Relaxed crystal structures

V2O5 (Fdd2), relaxed in r2SCAN+rVV10:
{"group": "Fdd2", "cell": {"a": 18.51, "b": 9.37, "c": 5.162}, "sites": [["V", "16b", 0.0713, 0.1022, 0.892], ["O", "8a", 0, 0, 0.0272], ["O", "16b", 0.1043, 0.2392, 0.0949], ["O", "16b", 0.047, 0.1654, 0.6219]]}

PaVO5 (Pnma), relaxed in r2SCAN+rVV10:
{"group": "Pnma", "cell": {"a": 12.62, "b": 5.911, "c": 7.414}, "sites": [["Pa", "4c", 0.0615, 0.25, 0.1691], ["V", "4c", 0.1557, 0.75, 0.4697], ["O", "4a", 0, 0, 0], ["O", "8d", 0.125, 0.9868, 0.3477], ["O", "4c", 0.2127, 0.25, 0.0187], ["O", "4c", 0.9158, 0.25, 0.3362]]}

LaV2ReO10 (I4/m), relaxed in r2SCAN+rVV10:
{"group": "I4/m", "cell": {"a": 7.309, "c": 20.001}, "sites": [["La", "4e", 0, 0, 0.1324], ["Re", "4d", 0, 0.5, 0.25], ["V", "8h", 0.3215, 0.2155, 0], ["O", "8h", 0.5616, 0.2313, 0], ["O", "16i", 0.2515, 0.109, 0.0681], ["O", "16i", 0.3088, 0.9579, 0.2015]]}

V4Re2Si4O25 (P-1), relaxed in r2SCAN+rVV10:
{"group": "P-1", "cell": {"a": 9.398, "b": 5.496, "c": 13.889, "alpha": 104.05, "beta": 130.52, "gamma": 89.17}, "sites": [["Si", "2i", 0.1598, 0.0792, 0.1585], ["Si", "2i", 0.7042, 0.6239, 0.219], ["V", "2i", 0.4465, 0.0535, 0.1143], ["V", "2i", 0.9959, 0.5816, 0.1619], ["Re", "2i", 0.8103, 0.678, 0.499], ["O", "1a", 0, 0, 0], ["O", "2i", 0.2675, 0.0049, -0.0378], ["O", "2i", 0.8451, 0.4822, 0.0047], ["O", "2i", 0.369, 0.0922, 0.2021], ["O", "2i", 1.1464, 0.3589, 0.2224], ["O", "2i", 0.1375, 0.8738, 0.2162], ["O", "2i", 0.8785, 0.6103, 0.223], ["O", "2i", 0.5559, 0.7843, 0.1246], ["O", "2i", 0.5981, 0.3392, 0.1747], ["O", "2i", 0.7867, 0.7657, 0.3701], ["O", "2i", 1.0147, 0.8487, 0.6534], ["O", "2i", 0.6213, 0.7347, 0.4858], ["O", "2i", 0.8181, 0.3607, 0.4799]]}

Ge4V4Re2O25 (P-1), relaxed in r2SCAN+rVV10:
{"group": "P-1", "cell": {"a": 9.649, "b": 5.607, "c": 14.297, "alpha": 104.57, "beta": 133.35, "gamma": 88.37}, "sites": [["Ge", "2i", 0.1828, 0.0729, 0.1718], ["Ge", "2i", 0.704, 0.6108, 0.2092], ["V", "2i", 0.4455, 0.0387, 0.11], ["V", "2i", 1.0185, 0.5769, 0.1742], ["Re", "2i", 0.8161, 0.686, 0.4936], ["O", "1a", 0, 0, 0], ["O", "2i", 0.2498, 0.018, 0.9607], ["O", "2i", 0.8633, 0.4729, 0.0138], ["O", "2i", 0.4012, 0.0722, 0.2128], ["O", "2i", 0.1793, 0.3705, 0.2446], ["O", "2i", 0.165, 0.8655, 0.2365], ["O", "2i", 0.9018, 0.5996, 0.2304], ["O", "2i", 0.5298, 0.7563, 0.0939], ["O", "2i", 0.6097, 0.3104, 0.178], ["O", "2i", 0.7806, 0.7831, 0.3657], ["O", "2i", 0.0155, 0.8735, 0.6533], ["O", "2i", 0.6177, 0.7122, 0.4682], ["O", "2i", 0.8423, 0.38, 0.4803]]}

Ti4V4Re2O25 (P-1), relaxed in r2SCAN+rVV10:
{"group": "P-1", "cell": {"a": 9.863, "b": 5.656, "c": 15.744, "alpha": 103.19, "beta": 140.29, "gamma": 88.34}, "sites": [["Ti", "2i", 0.2336, 0.0854, 0.1853], ["Ti", "2i", 0.7751, 0.6179, 0.2425], ["V", "2i", 0.4654, 0.0354, 0.1087], ["V", "2i", 0.0511, 0.5857, 0.178], ["Re", "2i", 0.8399, 0.7263, 0.507], ["O", "1a", 0, 0, 0], ["O", "2i", 0.2271, -0.0075, 0.9508], ["O", "2i", 0.8649, 0.4811, 0.0121], ["O", "2i", 0.4612, 0.1057, 0.2217], ["O", "2i", 0.2272, 0.3823, 0.254], ["O", "2i", 0.2238, 0.8637, 0.2477], ["O", "2i", 0.932, 0.6192, 0.2228], ["O", "2i", 0.559, 0.761, 0.1161], ["O", "2i", 0.6375, 0.2907, 0.1611], ["O", "2i", 0.6902, 0.6675, 0.3363], ["O", "2i", 0.0423, 0.9993, 0.6144], ["O", "2i", 0.6713, 0.7685, 0.5083], ["O", "2i", 0.9516, 0.4727, 0.565]]}
